Relaxed structures from a DFT study of the step SiH3Cl(g) → SiH3* + Cl* (at two bonded surface atoms (bare Si and bare Si)) on otherwise H-covered Si(110)

They can include metastable forms, forms that only their symmetry keeps from distorting, and reference structures, such as a clean host or a free molecule. Many lattices were held, and may come from another functional. Learned potentials proposed many of the starting structures, and made any amorphous part.

A slab (1 Cl, 25 H and 61 Si atoms), relaxed in r2SCAN+rVV10 with the first 24 atoms held:
87
Lattice="11.5311 0 0 0 10.8716 0 0 0 22" pbc="T T F"
H 0 0.499 4.75
H 3.844 0.499 4.75
H 7.687 0.499 4.75
H 1.922 3.578 4.75
H 5.766 3.578 4.75
H 9.609 3.578 4.75
H 0 5.934 4.75
H 3.844 5.934 4.75
H 7.687 5.934 4.75
H 1.922 9.014 4.75
H 5.766 9.014 4.75
H 9.609 9.014 4.75
Si 0 1.359 5.967
Si 3.844 1.359 5.967
Si 7.687 1.359 5.967
Si 1.922 2.718 5.967
Si 5.766 2.718 5.967
Si 9.609 2.718 5.967
Si 0 6.795 5.967
Si 3.844 6.795 5.967
Si 7.687 6.795 5.967
Si 1.922 8.154 5.967
Si 5.766 8.154 5.967
Si 9.609 8.154 5.967
Si 3.846 -0.001 7.88
Si 7.684 -0.001 7.878
Si 1.924 4.077 7.877
Si 5.765 4.075 7.886
Si 9.608 4.078 7.877
Si 0.001 5.432 7.876
Si 3.845 5.435 7.879
Si 7.686 5.434 7.876
Si 1.923 9.514 7.879
Si 5.765 9.512 7.882
Si 9.608 9.517 7.876
Si 0.002 10.869 7.876
Si 0.001 1.362 9.789
Si 3.848 1.358 9.801
Si 7.681 1.354 9.798
Si 1.924 2.716 9.793
Si 5.765 2.722 9.816
Si 9.606 2.709 9.788
Si 0 6.796 9.788
Si 3.844 6.796 9.795
Si 7.688 6.797 9.789
Si 1.922 8.155 9.798
Si 5.765 8.153 9.803
Si 9.612 8.154 9.789
Si -0.001 0.011 11.708
Si 1.921 4.087 11.701
Si 5.767 4.096 11.738
Si 9.61 4.062 11.703
Si 3.84 5.448 11.719
Si 7.7 5.433 11.7
Si 11.522 5.429 11.698
Si 1.913 9.52 11.716
Si 5.769 9.493 11.74
Si 9.617 9.514 11.705
Si 3.848 10.859 11.719
Si 7.688 10.857 11.71
Si 0.002 1.369 13.624
Si 3.852 1.412 13.588
Si 7.683 1.354 13.61
Si 1.915 2.727 13.613
Si 9.604 2.702 13.618
Si 3.813 6.818 13.627
Si 7.711 6.79 13.606
Si 11.522 6.789 13.604
Si 1.892 8.15 13.616
Si 9.615 8.147 13.608
Si 5.786 2.736 13.661
Si 5.775 8.109 13.65
H 0.011 0.495 14.835
H 7.678 0.498 14.834
H 1.94 3.59 14.834
H 9.602 3.584 14.824
H 3.736 5.934 14.825
H 7.778 5.907 14.809
H 11.521 5.92 14.82
H 1.842 8.995 14.842
H 9.616 9.013 14.826
H 5.826 8.965 14.869
Cl 3.839 0.259 15.332
Si 5.882 3.704 15.811
H 5.632 5.161 15.853
H 7.237 3.442 16.363
H 4.879 3.019 16.664

A slab (1 Cl, 25 H and 61 Si atoms), relaxed in rev-vdW-DF2 with the first 24 atoms held:
87
Lattice="11.5311 0 0 0 10.8716 0 0 0 22" pbc="T T F"
H 0 0.499 4.75
H 3.844 0.499 4.75
H 7.687 0.499 4.75
H 1.922 3.578 4.75
H 5.766 3.578 4.75
H 9.609 3.578 4.75
H 0 5.934 4.75
H 3.844 5.934 4.75
H 7.687 5.934 4.75
H 1.922 9.014 4.75
H 5.766 9.014 4.75
H 9.609 9.014 4.75
Si 0 1.359 5.967
Si 3.844 1.359 5.967
Si 7.687 1.359 5.967
Si 1.922 2.718 5.967
Si 5.766 2.718 5.967
Si 9.609 2.718 5.967
Si 0 6.795 5.967
Si 3.844 6.795 5.967
Si 7.687 6.795 5.967
Si 1.922 8.154 5.967
Si 5.766 8.154 5.967
Si 9.609 8.154 5.967
Si 0.002 0.001 7.889
Si 3.846 0.002 7.893
Si 7.684 0.002 7.89
Si 1.925 4.074 7.89
Si 5.765 4.072 7.899
Si 9.608 4.075 7.889
Si 0.001 5.435 7.888
Si 3.845 5.438 7.891
Si 7.686 5.437 7.888
Si 1.923 9.51 7.892
Si 5.765 9.508 7.895
Si 9.608 9.514 7.888
Si 0.001 1.361 9.812
Si 3.848 1.356 9.826
Si 7.681 1.352 9.821
Si 1.925 2.718 9.817
Si 5.765 2.725 9.842
Si 9.605 2.711 9.811
Si 0 6.793 9.812
Si 3.844 6.794 9.818
Si 7.689 6.795 9.812
Si 1.922 8.157 9.822
Si 5.765 8.155 9.827
Si 9.612 8.155 9.812
Si -0.001 0.016 11.743
Si 1.921 4.084 11.737
Si 9.61 4.058 11.74
Si 7.701 5.437 11.736
Si 11.521 5.433 11.734
Si 9.618 9.511 11.739
Si 7.688 10.859 11.743
Si 5.768 4.094 11.774
Si 3.84 5.453 11.756
Si 1.911 9.515 11.751
Si 5.769 9.488 11.775
Si 3.848 10.859 11.753
Si 3.853 1.413 13.632
Si 7.683 1.347 13.66
Si 0.002 1.364 13.677
Si 1.914 2.734 13.667
Si 5.789 2.741 13.713
Si 9.604 2.706 13.671
Si 3.812 6.817 13.679
Si 7.713 6.788 13.658
Si 11.521 6.784 13.657
Si 5.776 8.114 13.704
Si 1.889 8.155 13.669
Si 9.616 8.154 13.661
H 0.01 0.471 14.89
H 7.678 0.472 14.888
H 1.94 3.615 14.891
H 9.601 3.605 14.88
H 3.734 5.916 14.88
H 7.783 5.889 14.864
H 11.519 5.896 14.875
H 1.838 9.02 14.897
H 5.829 8.989 14.924
H 9.618 9.039 14.881
Cl 3.841 0.246 15.39
Si 5.88 3.713 15.874
H 5.636 5.183 15.912
H 7.241 3.437 16.435
H 4.856 3.028 16.723

A slab (1 Cl, 25 H and 61 Si atoms), relaxed in PBEsol with the first 24 atoms held:
87
Lattice="11.5311 0 0 0 10.8716 0 0 0 22" pbc="T T F"
H 0 0.499 4.75
H 3.844 0.499 4.75
H 7.687 0.499 4.75
H 1.922 3.578 4.75
H 5.766 3.578 4.75
H 9.609 3.578 4.75
H 0 5.934 4.75
H 3.844 5.934 4.75
H 7.687 5.934 4.75
H 1.922 9.014 4.75
H 5.766 9.014 4.75
H 9.609 9.014 4.75
Si 0 1.359 5.967
Si 3.844 1.359 5.967
Si 7.687 1.359 5.967
Si 1.922 2.718 5.967
Si 5.766 2.718 5.967
Si 9.609 2.718 5.967
Si 0 6.795 5.967
Si 3.844 6.795 5.967
Si 7.687 6.795 5.967
Si 1.922 8.154 5.967
Si 5.766 8.154 5.967
Si 9.609 8.154 5.967
Si 3.845 0 7.88
Si 7.684 0 7.877
Si 1.924 4.076 7.878
Si 5.765 4.074 7.887
Si 9.608 4.077 7.878
Si 0.001 5.432 7.876
Si 3.845 5.435 7.878
Si 7.686 5.434 7.876
Si 1.923 9.513 7.88
Si 5.765 9.511 7.882
Si 9.608 9.516 7.876
Si 0.002 10.869 7.876
Si 0 1.361 9.789
Si 3.847 1.358 9.802
Si 7.682 1.354 9.797
Si 1.924 2.715 9.794
Si 5.765 2.722 9.817
Si 9.605 2.71 9.788
Si 0 6.795 9.789
Si 3.844 6.795 9.795
Si 7.688 6.797 9.789
Si 1.922 8.155 9.799
Si 5.764 8.153 9.802
Si 9.612 8.153 9.789
Si 11.529 0.01 11.709
Si 1.921 4.086 11.701
Si 5.767 4.095 11.737
Si 9.609 4.063 11.705
Si 3.84 5.447 11.72
Si 7.699 5.434 11.701
Si 11.522 5.43 11.701
Si 1.912 9.518 11.716
Si 5.769 9.493 11.737
Si 9.616 9.511 11.706
Si 3.847 10.859 11.72
Si 7.688 10.856 11.708
Si -0.001 1.369 13.624
Si 3.852 1.411 13.591
Si 7.683 1.353 13.608
Si 1.913 2.726 13.614
Si 9.602 2.703 13.619
Si 3.816 6.817 13.627
Si 7.706 6.79 13.61
Si 11.523 6.79 13.609
Si 5.773 8.113 13.648
Si 9.614 8.145 13.612
Si 1.894 8.151 13.619
Si 5.787 2.735 13.661
H 0.007 0.487 14.846
H 7.68 0.488 14.844
H 1.936 3.6 14.844
H 9.596 3.591 14.838
H 3.752 5.925 14.839
H 7.76 5.896 14.825
H 11.522 5.91 14.834
H 9.615 9.021 14.839
H 1.856 9.013 14.852
H 5.813 8.986 14.873
Cl 3.841 0.257 15.341
Si 5.89 3.71 15.806
H 5.614 5.179 15.84
H 7.266 3.465 16.353
H 4.893 3.005 16.676
